Relaxed structures from a DFT study of cyclo[CH2CH2CHCHCH] adsorbed on Co/Si-terminated CoSi2(110)

They can include metastable forms and reference structures, such as a clean host or a free molecule. Learned potentials proposed many of the starting structures, and made any amorphous part.

A slab (C5Co30H7Si60), relaxed in rev-vdW-DF2 with the first 54 atoms held:
102
Lattice="11.3475 0 0 -3.7825 10.6985 0 0 0 25" pbc="T T F"
Co 0 0 6
Si 6.935 0.446 6
Si 9.456 1.337 6
Co 5.043 1.783 6
Si 0.63 2.229 6
Si 3.152 3.12 6
Co -1.261 3.566 6
Si 5.674 4.012 6
Si 8.195 4.904 6
Co 3.783 5.349 6
Si -0.63 5.795 6
Si 1.891 6.687 6
Co -2.522 7.132 6
Si 4.413 7.578 6
Si 6.935 8.47 6
Co 2.522 8.915 6
Si -1.891 9.361 6
Si 0.63 10.253 6
Si 1.261 0.446 7.891
Co 8.195 0.892 7.891
Si 3.783 1.337 7.891
Si 6.304 2.229 7.891
Co 1.891 2.675 7.891
Si 8.826 3.12 7.891
Si 0 4.012 7.891
Co 6.935 4.458 7.891
Si 2.522 4.904 7.891
Si 5.043 5.795 7.891
Co 0.63 6.241 7.891
Si 7.565 6.687 7.891
Si -1.261 7.578 7.891
Co 5.674 8.024 7.891
Si 1.261 8.47 7.891
Si 3.782 9.361 7.891
Co -0.63 9.807 7.891
Si 6.304 10.253 7.891
Co 0 0 9.783
Si 6.935 0.446 9.783
Si 9.456 1.337 9.783
Co 5.043 1.783 9.783
Si 0.63 2.229 9.783
Si 3.152 3.12 9.783
Co -1.261 3.566 9.783
Si 5.674 4.012 9.783
Si 8.195 4.904 9.783
Co 3.783 5.349 9.783
Si -0.63 5.795 9.783
Si 1.891 6.687 9.783
Co -2.522 7.132 9.783
Si 4.413 7.578 9.783
Si 6.935 8.47 9.783
Co 2.522 8.915 9.783
Si -1.891 9.361 9.783
Si 0.63 10.253 9.783
Si 1.289 0.459 11.637
Co 1.897 2.685 11.625
Co 6.93 4.472 11.61
Co 0.636 6.248 11.609
Co -0.648 9.768 11.623
Co 8.194 0.916 11.663
Si 3.782 1.314 11.685
Si 6.278 2.239 11.701
Si 8.842 3.138 11.679
Si -0.006 4.025 11.688
Si 2.526 4.915 11.691
Si 5.043 5.78 11.685
Si 1.267 8.47 11.696
Si 3.782 9.38 11.678
Si 6.309 10.279 11.687
Si 7.611 6.693 11.787
Si -1.29 7.53 11.758
Co 5.711 8.031 11.757
Si 4.274 7.536 13.423
Co 0.084 0.069 13.481
Si 6.908 0.436 13.498
Si 9.536 1.39 13.5
Si 3.119 3.098 13.533
Si 8.129 4.803 13.495
Si -1.871 9.314 13.526
Co 5.014 1.767 13.562
Si 0.639 2.307 13.555
Co -1.261 3.649 13.573
Si 5.698 4.002 13.558
Co 3.781 5.324 13.552
Si -0.473 5.834 13.583
Si 1.856 6.658 13.588
Si 6.99 8.554 13.604
Co 2.497 8.926 13.556
Si 0.561 10.238 13.561
Co -2.446 7.005 13.788
C 7.613 6.886 15.525
C 6.783 8.148 15.494
H 7.128 5.91 15.578
H 5.74 8.004 15.81
H 7.613 10.158 15.95
C -2.43 7.166 15.953
H -1.564 9.182 16.22
H -1.746 6.38 16.278
C 7.564 9.146 16.392
C -2.37 8.537 16.605
H 7.038 9.25 17.354
H -2.163 8.401 17.681

A slab (C5Co30H7Si60), relaxed in rev-vdW-DF2 with the first 54 atoms held:
102
Lattice="11.3475 0 0 -3.7825 10.6985 0 0 0 25" pbc="T T F"
Co 0 0 6
Si 6.935 0.446 6
Si 9.456 1.337 6
Co 5.043 1.783 6
Si 0.63 2.229 6
Si 3.152 3.12 6
Co -1.261 3.566 6
Si 5.674 4.012 6
Si 8.195 4.904 6
Co 3.783 5.349 6
Si -0.63 5.795 6
Si 1.891 6.687 6
Co -2.522 7.132 6
Si 4.413 7.578 6
Si 6.935 8.47 6
Co 2.522 8.915 6
Si -1.891 9.361 6
Si 0.63 10.253 6
Si 1.261 0.446 7.891
Co 8.195 0.892 7.891
Si 3.783 1.337 7.891
Si 6.304 2.229 7.891
Co 1.891 2.675 7.891
Si 8.826 3.12 7.891
Si 0 4.012 7.891
Co 6.935 4.458 7.891
Si 2.522 4.904 7.891
Si 5.043 5.795 7.891
Co 0.63 6.241 7.891
Si 7.565 6.687 7.891
Si -1.261 7.578 7.891
Co 5.674 8.024 7.891
Si 1.261 8.47 7.891
Si 3.782 9.361 7.891
Co -0.63 9.807 7.891
Si 6.304 10.253 7.891
Co 0 0 9.783
Si 6.935 0.446 9.783
Si 9.456 1.337 9.783
Co 5.043 1.783 9.783
Si 0.63 2.229 9.783
Si 3.152 3.12 9.783
Co -1.261 3.566 9.783
Si 5.674 4.012 9.783
Si 8.195 4.904 9.783
Co 3.783 5.349 9.783
Si -0.63 5.795 9.783
Si 1.891 6.687 9.783
Co -2.522 7.132 9.783
Si 4.413 7.578 9.783
Si 6.935 8.47 9.783
Co 2.522 8.915 9.783
Si -1.891 9.361 9.783
Si 0.63 10.253 9.783
Co 8.191 0.906 11.609
Co 1.898 2.682 11.609
Co 0.613 6.202 11.623
Si -1.233 7.591 11.638
Co -0.625 9.817 11.625
Si 1.255 0.459 11.688
Si 3.787 1.348 11.691
Si 6.304 2.214 11.686
Si 2.528 4.904 11.696
Si 5.043 5.814 11.678
Si 7.569 6.713 11.687
Co 5.672 8.048 11.663
Si 1.261 8.446 11.685
Si 3.757 9.371 11.701
Si 6.321 10.27 11.679
Si 8.872 3.127 11.787
Si -0.029 3.964 11.757
Co 6.972 4.465 11.757
Si 5.535 3.97 13.423
Si 9.389 1.237 13.496
Si -0.611 5.747 13.525
Co -2.438 7.2 13.481
Si 4.386 7.568 13.498
Si 7.014 8.523 13.501
Si 0.597 10.23 13.533
Co 0 0.083 13.573
Si 6.96 0.437 13.559
Co 5.042 1.758 13.552
Si 0.79 2.267 13.583
Si 3.118 3.092 13.588
Si 8.251 4.987 13.605
Co 3.758 5.36 13.556
Si 1.822 6.671 13.561
Co 2.492 8.9 13.562
Si -1.883 9.438 13.555
Co -1.183 3.439 13.788
C 8.884 3.315 15.527
C 8.046 4.573 15.494
H 8.405 2.336 15.587
H 7.004 4.421 15.808
C -1.16 3.605 15.953
H 8.856 6.59 15.957
H -0.31 5.63 16.213
H -0.47 2.825 16.279
C 8.819 5.575 16.394
C -1.109 4.979 16.602
H 8.295 5.668 17.357
H -0.896 4.847 17.677

A slab (C5Co30H7Si60), relaxed in rev-vdW-DF2 with the first 54 atoms held:
102
Lattice="11.3475 0 0 -3.7825 10.6985 0 0 0 25" pbc="T T F"
Co 0 0 6
Si 6.935 0.446 6
Si 9.456 1.337 6
Co 5.043 1.783 6
Si 0.63 2.229 6
Si 3.152 3.12 6
Co -1.261 3.566 6
Si 5.674 4.012 6
Si 8.195 4.904 6
Co 3.783 5.349 6
Si -0.63 5.795 6
Si 1.891 6.687 6
Co -2.522 7.132 6
Si 4.413 7.578 6
Si 6.935 8.47 6
Co 2.522 8.915 6
Si -1.891 9.361 6
Si 0.63 10.253 6
Si 1.261 0.446 7.891
Co 8.195 0.892 7.891
Si 3.783 1.337 7.891
Si 6.304 2.229 7.891
Co 1.891 2.675 7.891
Si 8.826 3.12 7.891
Si 0 4.012 7.891
Co 6.935 4.458 7.891
Si 2.522 4.904 7.891
Si 5.043 5.795 7.891
Co 0.63 6.241 7.891
Si 7.565 6.687 7.891
Si -1.261 7.578 7.891
Co 5.674 8.024 7.891
Si 1.261 8.47 7.891
Si 3.782 9.361 7.891
Co -0.63 9.807 7.891
Si 6.304 10.253 7.891
Co 0 0 9.783
Si 6.935 0.446 9.783
Si 9.456 1.337 9.783
Co 5.043 1.783 9.783
Si 0.63 2.229 9.783
Si 3.152 3.12 9.783
Co -1.261 3.566 9.783
Si 5.674 4.012 9.783
Si 8.195 4.904 9.783
Co 3.783 5.349 9.783
Si -0.63 5.795 9.783
Si 1.891 6.687 9.783
Co -2.522 7.132 9.783
Si 4.413 7.578 9.783
Si 6.935 8.47 9.783
Co 2.522 8.915 9.783
Si -1.891 9.361 9.783
Si 0.63 10.253 9.783
Co 8.209 0.89 11.614
Co 6.899 4.453 11.594
Co 0.655 6.244 11.601
Co 5.708 8.048 11.599
Si 1.238 0.424 11.743
Si 3.773 1.329 11.679
Si 6.319 2.22 11.664
Si 8.791 3.133 11.672
Si -0.033 4.063 11.667
Si 2.533 4.931 11.69
Si 5.039 5.833 11.685
Si 7.553 6.658 11.654
Si -1.245 7.537 11.688
Si 1.298 8.456 11.698
Si 3.816 9.36 11.69
Si 6.338 10.274 11.742
Co 1.86 2.668 11.755
Co -0.666 9.783 11.792
Si 0.384 2.267 13.436
Si 3.3 3.226 13.432
Si 0.828 10.272 13.421
Co 5.092 1.796 13.509
Co 9.98 3.727 13.539
Co 8.846 6.898 13.497
Si 6.973 8.387 13.524
Si 7.011 0.438 13.581
Si 9.341 1.417 13.574
Si 5.673 4.06 13.578
Si 7.934 4.795 13.642
Co 3.789 5.457 13.552
Si -0.457 5.851 13.606
Si 1.834 6.682 13.557
Si 4.626 7.647 13.617
Co 2.628 8.864 13.564
Co 11.32 0.046 13.694
Si -1.938 9.165 13.657
H 2.633 1.615 15.12
C 0.621 0.83 15.632
C -1.991 9.437 15.592
C -3.357 10.119 15.608
C 2.085 1.134 15.952
H -0.159 1.479 16.036
H 7.107 9.643 16.038
H -0.018 10.389 15.956
H -1.974 8.452 16.08
C -1.073 10.463 16.271
H 2.153 1.838 16.796
H -1.094 10.286 17.36

A slab (C5Co30H7Si60), relaxed in rev-vdW-DF2 with the first 54 atoms held:
102
Lattice="11.3475 0 0 -3.7825 10.6985 0 0 0 25" pbc="T T F"
Co 0 0 6
Si 6.935 0.446 6
Si 9.456 1.337 6
Co 5.043 1.783 6
Si 0.63 2.229 6
Si 3.152 3.12 6
Co -1.261 3.566 6
Si 5.674 4.012 6
Si 8.195 4.904 6
Co 3.783 5.349 6
Si -0.63 5.795 6
Si 1.891 6.687 6
Co -2.522 7.132 6
Si 4.413 7.578 6
Si 6.935 8.47 6
Co 2.522 8.915 6
Si -1.891 9.361 6
Si 0.63 10.253 6
Si 1.261 0.446 7.891
Co 8.195 0.892 7.891
Si 3.783 1.337 7.891
Si 6.304 2.229 7.891
Co 1.891 2.675 7.891
Si 8.826 3.12 7.891
Si 0 4.012 7.891
Co 6.935 4.458 7.891
Si 2.522 4.904 7.891
Si 5.043 5.795 7.891
Co 0.63 6.241 7.891
Si 7.565 6.687 7.891
Si -1.261 7.578 7.891
Co 5.674 8.024 7.891
Si 1.261 8.47 7.891
Si 3.782 9.361 7.891
Co -0.63 9.807 7.891
Si 6.304 10.253 7.891
Co 0 0 9.783
Si 6.935 0.446 9.783
Si 9.456 1.337 9.783
Co 5.043 1.783 9.783
Si 0.63 2.229 9.783
Si 3.152 3.12 9.783
Co -1.261 3.566 9.783
Si 5.674 4.012 9.783
Si 8.195 4.904 9.783
Co 3.783 5.349 9.783
Si -0.63 5.795 9.783
Si 1.891 6.687 9.783
Co -2.522 7.132 9.783
Si 4.413 7.578 9.783
Si 6.935 8.47 9.783
Co 2.522 8.915 9.783
Si -1.891 9.361 9.783
Si 0.63 10.253 9.783
Co 8.239 0.929 11.611
Co 6.925 4.442 11.633
Si 5.084 5.803 11.618
Co 5.649 8.031 11.607
Co -0.633 9.784 11.591
Si 1.272 0.417 11.677
Si 3.791 1.315 11.729
Si 6.331 2.213 11.676
Si 8.863 3.151 11.735
Si 0.013 4.017 11.705
Si 2.554 4.895 11.717
Co 0.648 6.253 11.74
Si 7.547 6.682 11.685
Si -1.298 7.591 11.677
Si 1.265 8.521 11.684
Si 3.786 9.413 11.674
Si 6.298 10.243 11.663
Co 1.903 2.679 11.763
Si -0.791 5.826 13.406
Si 2.106 6.856 13.403
Co 5.193 1.583 13.536
Si 0.551 2.109 13.482
Co 3.93 5.45 13.469
Si -1.862 9.338 13.537
Co 7.534 10.57 13.493
Si 9.487 1.321 13.568
Si 3.307 3.145 13.619
Si 5.715 3.889 13.599
Si 8.133 4.861 13.56
Co 8.756 7.138 13.564
Si 4.421 7.732 13.611
Si 6.814 8.401 13.566
Co 2.503 9.14 13.552
Si 0.438 10.186 13.596
Si 7.23 0.55 13.669
Co -1.188 3.642 13.694
H 1.12 5.409 15.029
C 1.13 2.283 15.269
C 0.136 3.458 15.341
C 2.539 2.856 15.407
C 0.957 4.661 15.831
H 0.9 1.437 15.933
H 3.223 2.141 15.892
H -0.747 3.23 15.964
H 3.131 4.876 16.136
C 2.332 4.125 16.261
H 0.426 5.201 16.631
H 2.316 3.838 17.326

A slab (C5Co30H7Si60), relaxed in rev-vdW-DF2 with the first 54 atoms held:
102
Lattice="11.3475 0 0 -3.7825 10.6985 0 0 0 25" pbc="T T F"
Co 0 0 6
Si 6.935 0.446 6
Si 9.456 1.337 6
Co 5.043 1.783 6
Si 0.63 2.229 6
Si 3.152 3.12 6
Co -1.261 3.566 6
Si 5.674 4.012 6
Si 8.195 4.904 6
Co 3.783 5.349 6
Si -0.63 5.795 6
Si 1.891 6.687 6
Co -2.522 7.132 6
Si 4.413 7.578 6
Si 6.935 8.47 6
Co 2.522 8.915 6
Si -1.891 9.361 6
Si 0.63 10.253 6
Si 1.261 0.446 7.891
Co 8.195 0.892 7.891
Si 3.783 1.337 7.891
Si 6.304 2.229 7.891
Co 1.891 2.675 7.891
Si 8.826 3.12 7.891
Si 0 4.012 7.891
Co 6.935 4.458 7.891
Si 2.522 4.904 7.891
Si 5.043 5.795 7.891
Co 0.63 6.241 7.891
Si 7.565 6.687 7.891
Si -1.261 7.578 7.891
Co 5.674 8.024 7.891
Si 1.261 8.47 7.891
Si 3.782 9.361 7.891
Co -0.63 9.807 7.891
Si 6.304 10.253 7.891
Co 0 0 9.783
Si 6.935 0.446 9.783
Si 9.456 1.337 9.783
Co 5.043 1.783 9.783
Si 0.63 2.229 9.783
Si 3.152 3.12 9.783
Co -1.261 3.566 9.783
Si 5.674 4.012 9.783
Si 8.195 4.904 9.783
Co 3.783 5.349 9.783
Si -0.63 5.795 9.783
Si 1.891 6.687 9.783
Co -2.522 7.132 9.783
Si 4.413 7.578 9.783
Si 6.935 8.47 9.783
Co 2.522 8.915 9.783
Si -1.891 9.361 9.783
Si 0.63 10.253 9.783
Co 8.187 0.88 11.604
Co 1.877 2.656 11.634
Co 6.947 4.454 11.62
Si 2.524 4.845 11.632
Co -0.644 9.812 11.624
Si 1.237 0.431 11.708
Si 3.791 1.331 11.679
Si 6.289 2.224 11.678
Si 8.832 3.102 11.699
Si -0.017 3.989 11.692
Si 5.038 5.77 11.706
Co 0.658 6.25 11.744
Si 7.579 6.675 11.685
Si -1.275 7.593 11.693
Co 5.674 8.031 11.718
Si 1.253 8.525 11.699
Si 3.742 9.376 11.727
Si 6.307 10.279 11.685
Si 2.049 6.725 13.387
Si 6.953 0.507 13.504
Co 5.028 1.762 13.546
Si 0.658 2.254 13.539
Si 3.138 3.052 13.536
Si 5.666 3.984 13.491
Si 8.148 4.886 13.549
Si -0.733 5.72 13.462
Si 4.448 7.579 13.534
Si 7.031 8.527 13.464
Co 11.326 0.035 13.581
Si 9.351 1.274 13.582
Co 10.067 3.514 13.581
Co 3.714 5.264 13.559
Co 8.826 7.128 13.567
Si -1.855 9.386 13.586
Si 0.53 10.286 13.576
Co 2.456 8.928 13.702
C 3.051 6.303 15.285
C 2.035 7.479 15.276
H 2.901 9.607 15.256
C 4.384 7.056 15.428
H 1.022 7.257 15.637
H 5.237 6.424 15.706
C 2.703 8.685 15.94
H 2.805 5.518 16.015
C 4.085 8.203 16.398
H 4.842 9.003 16.377
H 2.065 9.138 16.714
H 4.021 7.816 17.431
